Relaxed point defects in ZrIn3 (I4/mmm)

Each is one defect in a periodic cell, named by the atoms that it adds and removes. Nearby atoms may have rearranged, and its site needn't be the most stable one. Unless it was free, the lattice is the bulk crystal's, which may come from another functional.

One interstitial H atom (HIn24Zr8), relaxed in r2SCAN with the lattice free:
33
Lattice="-8.54 0 0 0 -8.54 0 0 0 9.8549" pbc="T T T"
In -2.107 -6.433 0.021
Zr -8.518 -4.304 0.048
Zr -4.236 -4.304 0.048
Zr -8.518 -0.022 0.048
Zr -4.236 -0.022 0.048
In -8.416 -6.433 2.462
In -4.338 -6.433 2.462
In -6.377 -4.266 2.498
In -2.107 -4.202 2.462
In -8.479 -2.163 2.498
In -4.274 -2.163 2.498
In -6.377 -0.06 2.498
In -2.107 -0.124 2.462
H -2.107 -6.433 3.037
In -8.511 -4.298 4.939
In -4.242 -4.298 4.939
In -8.511 -0.028 4.939
In -4.242 -0.028 4.939
Zr -6.377 -6.433 4.951
Zr -2.107 -6.433 4.966
Zr -6.377 -2.163 4.97
Zr -2.107 -2.163 4.951
In -8.51 -6.433 7.413
In -4.244 -6.433 7.413
In -6.377 -4.297 7.413
In -2.107 -4.296 7.413
In -8.511 -2.163 7.413
In -4.242 -2.163 7.413
In -6.377 -0.029 7.413
In -2.107 -0.03 7.413
In -6.377 -6.433 9.813
In -6.377 -2.163 9.848
In -2.107 -2.163 9.813
